Relaxed point defects in Al3InZn2Se8 (C2)

Each is one defect in a periodic cell, named by the atoms that it adds and removes. Nearby atoms may have rearranged, and its site needn't be the most stable one. Unless it was free, the lattice is the bulk crystal's, which may come from another functional.

Al in place of one Se atom (Al13In4Se31Zn8, charge +3), relaxed in r2SCAN+rVV10:
56
Lattice="0 -11.1035 0 -4.9754 -5.5517 9.8068 -7.5099 0 -9.9445" pbc="T T T"
Al -7.482 -10.922 -9.837
Se -6.904 -6.673 -8.326
Se -7.025 -1.379 -8.035
Al -6.311 -5.456 -6.373
Al -6.27 -11.018 -6.272
Se -8.077 -9.486 -5.722
Se -8.109 -3.99 -5.658
In -9.927 -11.191 -5.045
In -3.804 -8.362 -4.927
In -3.733 -2.797 -4.942
Se -5.784 -6.717 -4.342
Se -5.707 -1.203 -4.285
Al -7.495 -8.304 -3.703
Al -7.468 -2.769 -3.666
Se -9.408 -12.618 -2.965
Se -3.226 -4.313 -2.956
Se -3.164 -9.845 -2.916
Se -9.496 -7.151 -2.913
Al -11.41 -8.712 -2.041
Se -6.629 -9.61 -1.931
Se -6.74 -4.176 -1.893
Zn -8.106 -11.38 -1.368
Zn -2.45 -8.254 -1.111
Zn -8.728 -5.402 -1.123
Zn -2.663 -2.77 -1.104
Se -10.699 -15.164 -0.89
Se -4.499 -12.372 -0.799
Se -4.383 -6.826 -0.789
Al -6.204 -13.822 -0.003
Al -6.147 -8.193 -0.006
Se -7.986 -12.411 0.74
Se -7.96 -6.799 0.672
Se -1.802 -9.615 0.786
Se -1.788 -3.988 0.756
Zn -10.005 -13.769 0.977
Zn -3.748 -11.048 1.098
Zn -3.681 -5.491 1.103
Zn -9.846 -7.939 1.462
Se -5.726 -9.694 1.841
Se -5.679 -4.188 1.833
Se -9.35 -15.346 2.821
Se -9.284 -9.839 2.822
Se -3.082 -12.626 2.912
Se -2.978 -7.091 2.922
Al -4.982 -8.185 3.51
Al -5.02 -13.824 3.577
Se -6.835 -12.305 4.142
Se -6.771 -6.71 4.168
In -2.565 -5.589 4.936
Se -4.466 -9.576 5.563
Se -4.421 -3.916 5.637
Al -6.216 -5.432 6.133
Al -6.316 -11.123 6.174
Se -5.451 -12.426 7.93
Se -5.59 -6.881 8.022
Al -4.967 -10.731 9.585

Al in place of one Se atom (Al13In4Se31Zn8, charge +5), loosely relaxed in r2SCAN+rVV10:
56
Lattice="0 -11.1035 0 -4.9754 -5.5517 9.8068 -7.5099 0 -9.9445" pbc="T T T"
Al -7.404 -10.879 -9.782
Se -6.914 -6.947 -8.02
Se -7.002 -1.378 -8.033
Al -6.223 -11.031 -6.262
Al -6.263 -5.442 -6.286
Se -8.051 -9.492 -5.769
Se -8.011 -3.878 -5.699
In -9.775 -11.286 -5.07
In -3.785 -8.333 -4.954
In -3.744 -2.802 -4.938
Se -5.726 -6.697 -4.265
Se -5.682 -1.183 -4.249
Al -7.414 -8.332 -3.773
Al -7.432 -2.75 -3.623
Se -3.231 -9.872 -2.952
Se -9.333 -6.917 -3.041
Se -9.404 -12.642 -2.937
Se -3.273 -4.348 -2.94
Se -6.651 -9.62 -1.955
Se -6.693 -4.157 -1.858
Zn -8.101 -11.392 -1.352
Zn -2.528 -8.354 -1.146
Zn -8.669 -5.269 -0.978
Zn -2.76 -2.927 -1.05
Se -10.68 -15.111 -0.902
Se -4.46 -12.387 -0.789
Se -4.38 -6.829 -0.795
Al -6.198 -13.79 0.026
Al -6.161 -8.195 -0.05
Al -0.59 -5.873 0.224
Se -7.945 -6.802 0.685
Se -7.981 -12.381 0.771
Se -1.796 -9.636 0.765
Se -1.806 -4.029 0.859
Zn -9.913 -13.831 1.01
Zn -3.743 -11.055 1.104
Zn -3.819 -5.489 1.139
Zn -9.812 -7.919 1.533
Se -5.74 -9.72 1.779
Se -5.744 -4.162 1.876
Se -9.278 -15.394 2.841
Se -9.251 -9.863 2.821
Se -3.075 -12.639 2.896
Se -3.001 -7.101 2.902
Al -5.024 -8.197 3.419
Al -5.031 -13.784 3.588
Se -6.813 -12.25 4.188
Se -6.769 -6.733 4.169
In -2.522 -5.389 4.728
Se -4.441 -9.659 5.474
Se -4.427 -14.991 5.638
Al -6.258 -5.379 6.092
Al -6.359 -11.147 6.274
Al -3.904 -7.93 6.969
Se -5.435 -12.525 7.972
Se -5.655 -6.851 8.043

Al in place of one Se atom (Al13In4Se31Zn8, charge -1), loosely relaxed in r2SCAN+rVV10:
56
Lattice="0 -11.1035 0 -4.9754 -5.5517 9.8068 -7.5099 0 -9.9445" pbc="T T T"
Al -7.513 -5.487 -9.904
Se -6.911 -1.444 -8.172
Se -6.936 -6.97 -7.953
Al -6.31 -10.87 -6.559
Al -8.095 -9.077 -6.279
Al -6.212 -5.459 -6.215
Se -8.043 -3.963 -5.692
In -9.784 -10.863 -5.27
In -3.834 -8.35 -4.918
In -10.02 -5.525 -4.949
In -3.816 -2.719 -4.943
Se -5.772 -12.171 -4.427
Se -5.63 -6.603 -4.182
Al -7.617 -8.096 -3.927
Al -7.517 -2.597 -3.725
Se -9.472 -12.52 -3.19
Se -3.185 -9.843 -2.903
Se -9.478 -6.948 -2.918
Se -3.211 -4.239 -2.933
Se -6.84 -9.579 -2.088
Se -6.781 -4.044 -1.955
Zn -8.7 -11.078 -1.353
Zn -8.726 -5.401 -1.172
Zn -2.474 -8.302 -1.06
Zn -2.479 -2.724 -1.103
Se -10.679 -9.724 -0.863
Se -10.688 -15.102 -0.812
Se -4.414 -12.376 -0.812
Se -4.406 -6.873 -0.777
Al -6.265 -8.226 -0.152
Al -12.429 -16.557 -0.1
Al -6.213 -13.735 -0.077
Se -8.002 -12.339 0.619
Se -8.019 -6.85 0.664
Se -1.782 -4.113 0.786
Se -1.758 -9.663 0.892
Zn -9.937 -8.309 0.948
Zn -9.861 -13.834 1.086
Zn -3.734 -5.515 1.101
Zn -3.77 -11.121 1.166
Se -5.718 -9.667 1.755
Se -5.721 -4.157 1.758
Se -9.11 -15.412 2.835
Se -3.133 -12.683 2.93
Se -9.283 -9.81 2.853
Se -3.049 -7.106 3.008
Al -5.059 -13.823 3.554
Al -5.041 -8.329 3.618
Se -6.841 -12.307 4.202
Se -6.781 -6.725 4.179
Se -4.513 -9.564 5.593
Se -4.493 -3.943 5.588
Al -6.268 -11.043 6.206
Al -6.238 -5.497 6.209
Se -5.528 -12.479 7.992
Se -5.501 -6.888 7.986

Al in place of one Se atom (Al13In4Se31Zn8, charge -3), relaxed in r2SCAN+rVV10:
56
Lattice="0 -11.1035 0 -4.9754 -5.5517 9.8068 -7.5099 0 -9.9445" pbc="T T T"
Al -7.463 -11.01 -9.872
Se -6.915 -6.843 -8.102
Se -6.914 -1.304 -8.046
Al -8.359 -8.827 -6.648
Al -6.6 -10.621 -6.207
Al -6.222 -5.479 -6.234
Se -8.034 -3.974 -5.667
In -9.357 -10.754 -5.117
In -3.81 -8.31 -5.026
In -9.945 -5.627 -4.931
In -3.861 -2.8 -4.877
Se -5.699 -6.723 -4.261
Se -5.752 -1.149 -4.329
Al -7.557 -8.577 -4.183
Al -7.498 -2.645 -3.655
Se -9.467 -12.606 -3.099
Se -3.188 -9.806 -2.994
Se -9.294 -7.084 -2.991
Se -3.166 -4.318 -2.898
Se -6.793 -9.655 -1.94
Se -6.752 -4.099 -1.904
Zn -8.701 -11.081 -1.318
Zn -2.507 -8.244 -1.186
Zn -8.722 -5.514 -1.215
Zn -2.482 -2.707 -1.116
Se -10.678 -15.171 -0.853
Se -10.65 -9.624 -0.883
Se -4.419 -12.378 -0.775
Se -4.461 -6.867 -0.792
Al -12.472 -10.931 -0.16
Al -6.245 -13.724 -0.065
Al -6.282 -8.258 -0.091
Se -8.048 -12.372 0.665
Se -1.833 -9.628 0.708
Se -8.021 -6.848 0.707
Se -1.799 -4.072 0.78
Zn -10.017 -8.228 1.012
Zn -3.799 -5.441 1.045
Zn -9.905 -13.893 1.057
Zn -3.753 -11.141 1.223
Se -5.704 -9.677 1.808
Se -5.754 -4.103 1.787
Se -9.297 -9.814 2.847
Se -9.292 -15.44 2.855
Se -3.174 -6.981 2.92
Se -3.064 -12.597 3.032
Al -4.965 -13.795 3.56
Al -5.037 -8.333 3.658
Se -6.767 -12.296 4.201
Se -6.82 -6.776 4.225
Se -4.424 -9.557 5.587
Se -4.446 -4.004 5.564
Al -6.181 -11.006 6.183
Al -6.235 -5.496 6.199
Se -5.491 -12.446 7.974
Se -5.496 -6.884 7.986

Al in place of one Se atom (Al13In4Se31Zn8, charge +2, atomic moments summing to 0.4 μB), relaxed in r2SCAN+rVV10:
56
Lattice="0 -11.1035 0 -4.9754 -5.5517 9.8068 -7.5099 0 -9.9445" pbc="T T T"
Al -7.503 -10.907 -9.805
Se -6.942 -6.732 -8.308
Se -7.039 -1.346 -8.023
Al -6.288 -5.451 -6.415
Al -6.248 -11.027 -6.283
Se -8.046 -9.486 -5.699
Se -8.084 -3.981 -5.676
In -9.953 -11.136 -5.033
In -3.77 -8.356 -4.929
Se -5.744 -6.697 -4.367
Se -5.686 -1.2 -4.29
Al -7.473 -8.259 -3.702
Al -7.455 -2.754 -3.683
Se -9.401 -12.615 -2.986
Se -3.217 -4.276 -3.033
Se -3.154 -9.882 -2.931
Se -9.443 -7.093 -2.925
Se -6.653 -9.585 -1.91
Se -6.733 -4.148 -1.896
Al -11.22 -8.644 -1.501
Zn -8.144 -11.356 -1.374
Zn -2.501 -8.275 -1.125
Zn -8.688 -5.432 -1.106
Zn -2.662 -2.783 -1.133
Se -10.685 -15.187 -0.874
Se -4.487 -12.367 -0.79
Se -4.417 -6.826 -0.795
Al -6.208 -13.803 -0.01
Al -6.188 -8.161 0.028
Se -7.998 -12.4 0.73
Se -8 -6.807 0.743
Se -1.838 -4.026 0.747
Se -1.828 -9.586 0.788
Zn -10.03 -8.119 0.871
Zn -10.007 -13.78 0.979
Zn -3.748 -11.048 1.115
Zn -3.734 -5.516 1.118
Se -5.702 -4.166 1.836
Se -5.71 -9.686 1.86
Se -9.365 -9.769 2.675
Se -9.327 -15.342 2.827
Se -3.074 -12.619 2.934
Se -2.989 -7.089 2.932
Al -5.016 -13.816 3.586
Al -4.947 -8.242 3.589
Se -6.814 -12.281 4.147
Se -6.732 -6.729 4.184
In -8.731 -8.353 4.73
In -2.527 -5.578 4.932
Se -4.419 -3.937 5.632
Se -4.411 -9.531 5.676
Al -6.269 -11.076 6.175
Al -6.181 -5.486 6.17
Se -5.504 -12.484 7.906
Se -5.554 -6.909 8.092
Al -5.047 -10.826 9.586

Al in place of one Se atom (Al13In4Se31Zn8, charge +4, atomic moments summing to 0.4 μB), relaxed in r2SCAN+rVV10:
56
Lattice="0 -11.1035 0 -4.9754 -5.5517 9.8068 -7.5099 0 -9.9445" pbc="T T T"
Al -7.452 -10.909 -9.828
Se -6.913 -6.904 -8.07
Se -7.016 -1.371 -8.04
Al -6.245 -11.018 -6.274
Al -6.277 -5.438 -6.295
Se -8.057 -9.484 -5.74
Se -8.05 -3.916 -5.691
In -9.872 -11.208 -5.063
In -3.775 -8.343 -4.948
In -3.741 -2.791 -4.942
Se -5.719 -6.696 -4.285
Se -5.698 -1.184 -4.272
Al -7.434 -8.295 -3.743
Al -7.456 -2.742 -3.651
Se -9.422 -12.622 -2.972
Se -3.189 -9.88 -2.958
Se -9.362 -6.96 -3.042
Se -3.231 -4.322 -2.947
Al -11.242 -8.365 -2.371
Se -6.658 -9.615 -1.946
Se -6.711 -4.143 -1.885
Zn -8.156 -11.362 -1.368
Zn -2.527 -8.345 -1.144
Zn -8.692 -5.34 -1.092
Zn -2.668 -2.82 -1.108
Se -10.69 -15.142 -0.903
Se -4.461 -12.376 -0.794
Se -4.39 -6.831 -0.802
Al -6.207 -13.781 -0.004
Al -6.163 -8.197 -0.031
Al -0.504 -5.767 0.155
Se -8 -12.381 0.745
Se -7.959 -6.796 0.659
Se -1.797 -9.62 0.772
Se -1.82 -4.006 0.819
Zn -9.931 -13.838 0.988
Zn -3.748 -11.04 1.099
Zn -3.811 -5.484 1.123
Zn -9.836 -7.924 1.478
Se -5.729 -9.699 1.813
Se -5.743 -4.147 1.85
Se -9.295 -15.383 2.836
Se -9.272 -9.842 2.816
Se -3.072 -12.621 2.896
Se -3.01 -7.083 2.889
Al -5.004 -8.191 3.483
Al -5.019 -13.79 3.576
Se -6.808 -12.265 4.175
Se -6.774 -6.722 4.159
In -2.546 -5.471 4.799
Se -4.442 -9.586 5.534
Se -4.428 -3.899 5.621
Al -6.215 -5.43 6.107
Al -6.308 -11.106 6.223
Se -5.447 -12.503 7.948
Se -5.594 -6.869 8.022

Al in place of one Se atom (Al13In4Se31Zn8, charge -2, atomic moments summing to 0.4 μB), loosely relaxed in r2SCAN+rVV10:
56
Lattice="0 -11.1035 0 -4.9754 -5.5517 9.8068 -7.5099 0 -9.9445" pbc="T T T"
Se -6.921 -1.411 -8.144
Se -6.922 -6.89 -8.038
Al -6.405 -10.839 -6.449
Al -8.119 -9.011 -6.327
Al -6.218 -5.465 -6.235
Se -8.039 -3.962 -5.687
In -9.595 -10.854 -5.168
In -3.837 -8.341 -4.97
In -9.993 -5.566 -4.965
In -3.835 -2.752 -4.908
Se -5.775 -1.107 -4.389
Se -5.652 -6.64 -4.214
Al -7.598 -8.261 -3.953
Al -7.516 -2.632 -3.689
Se -9.48 -12.594 -3.117
Se -3.191 -9.828 -2.95
Se -9.419 -6.981 -2.94
Se -3.19 -4.271 -2.918
Se -6.812 -9.614 -2.005
Se -6.754 -4.07 -1.93
Zn -8.707 -11.081 -1.331
Zn -8.722 -5.427 -1.183
Zn -2.486 -8.28 -1.119
Zn -2.479 -2.715 -1.111
Se -10.661 -9.663 -0.894
Se -10.692 -15.132 -0.829
Se -4.42 -12.378 -0.804
Se -4.43 -6.865 -0.792
Al -12.451 -16.557 -0.098
Al -6.229 -13.725 -0.069
Al -12.471 -10.978 -0.131
Al -6.262 -8.233 -0.113
Se -8.029 -12.354 0.643
Se -8.018 -6.841 0.678
Se -1.799 -9.649 0.791
Se -1.792 -4.093 0.777
Zn -9.956 -8.28 0.964
Zn -9.898 -13.855 1.077
Zn -3.769 -5.481 1.081
Zn -3.763 -11.118 1.176
Se -5.721 -9.674 1.781
Se -5.741 -4.126 1.77
Se -9.171 -15.433 2.828
Se -9.29 -9.803 2.853
Se -3.112 -12.634 2.971
Se -3.121 -7.038 2.952
Al -5.023 -13.807 3.557
Al -5.038 -8.325 3.629
Se -6.816 -12.304 4.202
Se -6.804 -6.749 4.196
Se -4.47 -9.567 5.579
Se -4.473 -3.967 5.576
Al -6.228 -11.028 6.192
Al -6.241 -5.494 6.196
Se -5.508 -12.458 7.981
Se -5.499 -6.889 7.971

In in place of one Se atom (Al12In5Se31Zn8, charge +1), loosely relaxed in r2SCAN+rVV10:
56
Lattice="0 -11.1035 0 -4.9754 -5.5517 9.8068 -7.5099 0 -9.9445" pbc="T T T"
Se -6.976 -1.508 -8.185
Se -6.879 -6.788 -8.085
In -8.32 -8.491 -6.448
Al -6.198 -5.379 -6.251
Al -6.627 -11.312 -6.243
Se -8.036 -3.928 -5.658
In -9.405 -11.269 -5.358
In -10.05 -5.429 -4.929
In -3.832 -8.351 -4.847
Se -5.639 -6.546 -4.205
Se -5.715 -1.225 -4.24
Al -7.555 -7.959 -3.753
Al -7.476 -2.753 -3.582
Se -9.429 -12.625 -3.106
Se -3 -4.263 -2.991
Se -3.17 -9.853 -2.865
Se -9.529 -6.955 -2.949
Se -6.845 -9.58 -2.107
Se -6.72 -4.167 -1.847
Zn -8.733 -11.076 -1.309
Zn -2.432 -8.235 -1.086
Zn -8.726 -5.444 -1.13
Zn -2.488 -2.689 -1.127
Se -10.668 -9.646 -0.918
Se -10.683 -15.136 -0.847
Se -4.448 -12.386 -0.82
Se -4.408 -6.876 -0.821
Al -12.419 -16.56 -0.095
Al -6.259 -8.21 -0.136
Al -6.238 -13.744 -0.036
Se -8.039 -12.361 0.661
Se -8.018 -6.85 0.702
Se -1.825 -4.073 0.757
Se -1.742 -9.639 0.899
Zn -9.922 -8.311 0.949
Zn -9.92 -13.831 1.015
Zn -3.818 -5.405 0.984
Zn -3.786 -11.108 1.139
Se -5.709 -9.672 1.745
Se -5.824 -4.172 1.804
Se -3.127 -12.745 2.827
Se -9.246 -9.804 2.827
Se -9.799 -15.334 3.022
Se -3.109 -6.946 2.958
Al -5.07 -13.834 3.549
Al -4.979 -8.345 3.591
Se -6.849 -12.323 4.168
Se -6.732 -6.743 4.187
In -8.696 -8.33 4.85
Se -4.172 -9.704 5.396
Se -4.511 -14.987 5.618
Al -6.062 -11.068 6.12
Al -6.219 -5.493 6.215
Se -5.445 -12.481 7.968
Se -5.491 -6.884 7.991
Al -5.016 -10.923 9.737

In in place of one Se atom (Al12In5Se31Zn8, charge +3), relaxed in r2SCAN+rVV10:
56
Lattice="0 -11.1035 0 -4.9754 -5.5517 9.8068 -7.5099 0 -9.9445" pbc="T T T"
Al -7.509 -10.899 -9.893
Se -6.919 -6.868 -8.119
Se -7.043 -1.339 -8.068
Al -6.269 -10.998 -6.299
Al -6.288 -5.431 -6.318
Se -8.059 -9.461 -5.738
Se -8.077 -3.928 -5.712
In -9.948 -11.139 -5.093
In -3.751 -8.349 -4.962
Se -5.687 -6.689 -4.322
Se -5.709 -1.168 -4.304
Al -7.445 -8.234 -3.747
Al -7.475 -2.719 -3.695
Se -9.446 -12.607 -3.029
Se -3.187 -9.873 -2.96
Se -9.364 -6.988 -3.033
Se -3.21 -4.287 -2.969
Se -6.694 -9.601 -1.953
Se -6.726 -4.106 -1.918
In -10.993 -8.822 -1.608
Zn -8.235 -11.329 -1.4
Zn -2.537 -8.316 -1.152
Zn -8.703 -5.37 -1.192
Zn -2.595 -2.726 -1.162
Se -10.695 -15.145 -0.915
Se -4.46 -12.354 -0.813
Se -4.421 -6.822 -0.822
Al -6.211 -13.751 -0.039
Al -6.183 -8.193 -0.027
Al -0.416 -5.669 0.08
Se -7.998 -6.792 0.629
Se -8.021 -12.362 0.705
Se -1.811 -9.576 0.776
Se -1.837 -3.997 0.776
Zn -9.941 -13.836 0.965
Zn -3.753 -11.018 1.083
Zn -3.809 -5.483 1.101
Zn -9.889 -7.953 1.395
Se -5.735 -9.683 1.821
Se -5.747 -4.131 1.809
Se -9.307 -15.376 2.819
Se -9.293 -9.823 2.793
Se -3.076 -12.613 2.877
Se -3.034 -7.06 2.89
Al -4.99 -8.222 3.541
Al -5.021 -13.793 3.556
Se -6.806 -12.259 4.144
Se -6.766 -6.714 4.157
In -8.719 -8.323 4.841
In -2.546 -5.519 4.857
Se -4.43 -9.548 5.579
Se -4.439 -3.909 5.598
Al -6.203 -5.463 6.146
Al -6.273 -11.053 6.166
Se -5.471 -12.48 7.913
Se -5.55 -6.872 8.017

In in place of one Se atom (Al12In5Se31Zn8, charge -1), loosely relaxed in r2SCAN+rVV10:
56
Lattice="0 -11.1035 0 -4.9754 -5.5517 9.8068 -7.5099 0 -9.9445" pbc="T T T"
Se -6.91 -1.473 -8.223
Se -6.934 -6.902 -8.012
Al -6.192 -10.979 -6.613
Al -6.218 -5.437 -6.256
In -7.979 -9.193 -6.036
Se -8.049 -3.949 -5.709
In -9.911 -10.964 -5.206
In -10.025 -5.515 -4.974
In -3.853 -8.346 -4.945
In -3.796 -2.737 -4.947
Se -5.754 -1.088 -4.446
Se -5.596 -6.543 -4.199
Al -7.568 -7.981 -3.753
Al -7.511 -2.615 -3.732
Se -9.472 -12.584 -3.135
Se -3.203 -9.831 -2.934
Se -9.502 -6.889 -2.893
Se -3.232 -4.235 -2.923
Se -6.813 -9.56 -2.043
Se -6.773 -4.052 -1.956
Zn -8.696 -11.075 -1.351
Zn -8.741 -5.351 -1.15
Zn -2.483 -8.295 -1.094
Zn -2.482 -2.704 -1.12
Se -10.665 -9.702 -0.927
Se -10.715 -15.082 -0.805
Se -4.425 -12.37 -0.833
Se -4.408 -6.856 -0.785
Al -12.459 -16.546 -0.123
Al -6.218 -13.727 -0.089
Al -12.477 -11.007 -0.139
Al -6.247 -8.206 -0.116
Se -8.001 -12.331 0.619
Se -8.023 -6.831 0.658
Se -1.792 -9.663 0.829
Se -1.776 -4.092 0.761
Zn -9.921 -8.318 0.899
Zn -9.895 -13.792 1.076
Zn -3.773 -11.107 1.137
Zn -3.723 -5.499 1.091
Se -5.723 -4.162 1.728
Se -5.72 -9.661 1.768
Se -9.073 -15.39 2.785
Se -9.282 -9.794 2.828
Se -3.163 -12.695 2.901
Se -3.064 -7.081 2.987
Al -5.084 -13.835 3.534
Al -5.04 -8.303 3.608
Se -6.85 -12.304 4.194
Se -6.793 -6.714 4.162
Se -4.552 -9.544 5.595
Se -4.502 -3.93 5.575
Al -6.296 -11.036 6.201
Al -6.252 -5.48 6.186
Se -5.532 -12.47 7.965
Se -5.509 -6.876 7.954

In in place of one Se atom (Al12In5Se31Zn8, charge -3), loosely relaxed in r2SCAN+rVV10:
56
Lattice="0 -11.1035 0 -4.9754 -5.5517 9.8068 -7.5099 0 -9.9445" pbc="T T T"
Se -6.933 -1.468 -8.266
Se -6.923 -6.858 -8.065
Al -6.203 -10.827 -6.837
Al -6.175 -5.409 -6.31
In -7.997 -9.134 -6.134
Se -7.994 -3.928 -5.696
In -9.72 -11.049 -5.133
In -3.845 -8.357 -4.996
In -9.951 -5.501 -4.958
Se -6.226 -11.429 -4.561
In -4.453 -2.886 -4.532
Se -5.585 -6.574 -4.244
Al -7.514 -8.092 -3.762
Al -7.189 -2.48 -3.815
Se -9.359 -12.733 -3.107
Se -3.21 -9.824 -2.974
Se -9.425 -6.908 -2.9
Se -3.057 -4.427 -2.815
Se -6.808 -9.519 -1.902
Se -6.793 -4.061 -1.923
Zn -8.68 -11.113 -1.39
Zn -2.495 -8.281 -1.164
Zn -8.72 -5.372 -1.127
Zn -2.446 -2.784 -1.142
Se -10.631 -9.694 -0.945
Se -10.715 -15.123 -0.807
Se -4.4 -12.429 -0.838
Se -4.427 -6.871 -0.739
Al -12.445 -10.998 -0.165
Al -6.209 -13.769 -0.087
Al -6.255 -8.192 0.005
Se -7.957 -12.311 0.609
Se -1.857 -9.67 0.728
Se -8.05 -6.829 0.718
Se -1.735 -4.104 0.796
Zn -9.894 -13.722 1.012
Zn -9.915 -8.377 0.956
Zn -3.791 -11.125 1.135
Zn -3.684 -5.519 1.12
Se -5.715 -9.678 1.837
Se -5.694 -4.182 1.752
Se -9.035 -15.312 2.675
Se -3.141 -12.698 2.91
Se -9.243 -9.77 2.871
Se -3.153 -7.084 3.053
Al -5.048 -13.856 3.548
Al -5.155 -8.308 3.722
Se -6.796 -12.33 4.213
Se -7.043 -6.941 4.333
Se -4.444 -9.609 5.596
Se -4.519 -4.016 5.559
Al -6.314 -5.564 6.127
Al -6.163 -11.105 6.237
Se -5.507 -6.889 7.929
Se -5.426 -12.557 8.002
Al -4.989 -16.548 9.786

In in place of one Se atom (Al12In5Se31Zn8, charge +2, atomic moments summing to 0.5 μB), relaxed in r2SCAN+rVV10:
56
Lattice="0 -11.1035 0 -4.9754 -5.5517 9.8068 -7.5099 0 -9.9445" pbc="T T T"
Al -7.522 -10.904 -9.865
Se -6.95 -6.801 -8.231
Se -7.042 -1.317 -8.034
Al -6.285 -5.431 -6.401
Al -6.264 -10.989 -6.286
Se -8.055 -9.457 -5.717
Se -8.083 -3.952 -5.715
In -9.974 -11.107 -5.077
In -3.756 -8.346 -4.951
Se -5.709 -6.676 -4.372
Se -5.709 -1.174 -4.299
Al -7.464 -8.211 -3.732
Al -7.477 -2.729 -3.711
Se -9.433 -12.598 -3.031
Se -3.189 -9.893 -2.965
Se -9.407 -7.035 -2.992
Se -3.205 -4.28 -2.995
Se -6.699 -9.569 -1.933
Se -6.739 -4.111 -1.926
Zn -8.189 -11.346 -1.409
In -11.049 -8.85 -1.207
Zn -2.535 -8.316 -1.153
Zn -8.697 -5.418 -1.177
Zn -2.609 -2.746 -1.137
Se -10.69 -15.173 -0.895
Se -4.475 -12.363 -0.809
Se -4.421 -6.829 -0.833
Al -0.208 -5.471 -0.147
Al -6.216 -13.772 -0.037
Al -6.19 -8.157 -0.005
Se -8.021 -12.377 0.699
Se -7.924 -6.706 0.718
Se -1.83 -9.58 0.78
Se -1.854 -4.049 0.75
Zn -9.994 -13.799 0.966
Zn -3.756 -11.035 1.091
Zn -3.788 -5.511 1.092
Zn -9.897 -7.956 1.156
Se -5.728 -9.677 1.82
Se -5.726 -4.135 1.814
Se -9.323 -9.766 2.732
Se -9.322 -15.345 2.818
Se -3.067 -12.613 2.897
Se -3.033 -7.076 2.899
Al -5.012 -13.801 3.564
Al -4.978 -8.251 3.569
Se -6.811 -12.272 4.125
Se -6.752 -6.725 4.176
In -8.729 -8.334 4.802
In -2.53 -5.558 4.887
Se -4.433 -9.53 5.62
Se -4.432 -3.934 5.601
Al -6.266 -11.064 6.151
Al -6.193 -5.486 6.17
Se -5.533 -12.538 7.864
Se -5.551 -6.897 8.057

In in place of one Se atom (Al12In5Se31Zn8, charge -2, atomic moments summing to 0.5 μB), loosely relaxed in r2SCAN+rVV10:
56
Lattice="0 -11.1035 0 -4.9754 -5.5517 9.8068 -7.5099 0 -9.9445" pbc="T T T"
Al -7.499 -10.993 -9.925
Se -6.922 -1.447 -8.202
Se -6.914 -6.834 -8.081
Al -6.282 -10.934 -6.546
Al -6.219 -5.433 -6.272
In -8.016 -9.09 -6.134
Se -8.047 -3.941 -5.707
In -9.758 -10.961 -5.157
In -3.882 -8.351 -4.979
In -9.994 -5.55 -4.984
In -3.845 -2.773 -4.87
Se -5.781 -12.181 -4.437
Se -5.623 -6.566 -4.22
Al -7.549 -8.119 -3.779
Al -7.513 -2.615 -3.717
Se -9.491 -12.638 -3.081
Se -3.208 -9.82 -2.963
Se -9.447 -6.917 -2.908
Se -3.187 -4.299 -2.886
Se -6.787 -9.584 -1.965
Se -6.756 -4.055 -1.952
Zn -8.699 -11.073 -1.348
Zn -8.728 -5.368 -1.162
Zn -2.487 -8.279 -1.136
Zn -2.474 -2.707 -1.127
Se -10.642 -9.644 -0.95
Se -10.714 -15.11 -0.816
Se -4.424 -12.376 -0.835
Se -4.425 -6.857 -0.787
Al -12.451 -10.954 -0.169
Al -6.225 -13.719 -0.089
Al -6.245 -8.212 -0.07
Se -8.015 -12.338 0.625
Se -8.022 -6.821 0.673
Se -1.826 -9.654 0.759
Se -1.772 -4.076 0.759
Zn -9.931 -8.298 0.927
Zn -9.916 -13.803 1.064
Zn -3.772 -11.109 1.141
Zn -3.741 -5.468 1.074
Se -5.739 -4.14 1.732
Se -5.722 -9.672 1.797
Se -9.119 -15.407 2.773
Se -9.281 -9.785 2.84
Se -3.153 -12.67 2.925
Se -3.129 -7.028 2.947
Al -5.07 -13.823 3.535
Al -5.047 -8.304 3.63
Se -6.846 -12.313 4.198
Se -6.823 -6.749 4.193
Se -4.508 -9.561 5.586
Se -4.49 -3.96 5.555
Al -6.249 -11.048 6.193
Al -6.259 -5.485 6.177
Se -5.503 -6.876 7.946
Se -5.498 -12.467 7.969

In in place of one Zn atom (Al12In5Se32Zn7, charge +1), loosely relaxed in r2SCAN+rVV10:
56
Lattice="0 -11.1035 0 -4.9754 -5.5517 9.8068 -7.5099 0 -9.9445" pbc="T T T"
Se -7.087 -6.837 -8.064
Se -6.986 -1.339 -8.091
Al -6.298 -11.052 -6.296
Al -6.277 -5.421 -6.293
Se -8.047 -9.488 -5.72
Se -8.065 -3.911 -5.702
In -3.731 -8.287 -4.908
Se -5.712 -6.701 -4.308
Se -5.7 -1.169 -4.288
Al -7.486 -8.245 -3.702
Al -7.494 -2.683 -3.68
Se -9.432 -7.055 -3.053
Se -9.431 -12.578 -3.03
Se -3.189 -4.281 -2.964
Se -3.181 -9.822 -2.942
Se -6.739 -9.646 -1.937
Se -6.767 -4.105 -1.919
Zn -8.728 -10.966 -1.28
Zn -8.69 -5.533 -1.244
Zn -2.504 -2.699 -1.161
Zn -2.494 -8.243 -1.13
Se -10.708 -15.234 -0.983
Se -10.687 -9.596 -0.882
Se -4.428 -12.359 -0.832
Se -4.439 -6.821 -0.83
Al -6.188 -13.745 -0.084
Al -6.233 -8.174 -0.069
Al -0.053 -11.004 -0.004
Al -0.039 -5.362 -0.039
Se -7.957 -12.283 0.653
Se -8.042 -6.824 0.683
Se -1.823 -4.026 0.749
Se -1.792 -9.596 0.757
In -9.993 -13.79 0.989
Zn -9.988 -8.241 0.998
Zn -3.748 -11.014 1.074
Zn -3.764 -5.464 1.056
Se -5.727 -9.665 1.777
Se -5.741 -4.107 1.781
Se -9.313 -9.814 2.821
Se -9.272 -15.419 2.906
Se -3.066 -12.593 2.887
Se -3.08 -7.03 2.882
Al -5.002 -13.795 3.546
Al -5.005 -8.248 3.545
Se -6.776 -12.249 4.159
Se -6.782 -6.715 4.165
In -8.721 -8.335 4.84
In -2.504 -11.097 4.892
In -2.5 -5.548 4.891
Se -4.437 -9.476 5.572
Se -4.446 -3.934 5.566
Al -6.214 -11.012 6.185
Al -6.223 -5.471 6.183
Se -5.495 -6.908 7.936
Se -5.492 -12.435 7.954
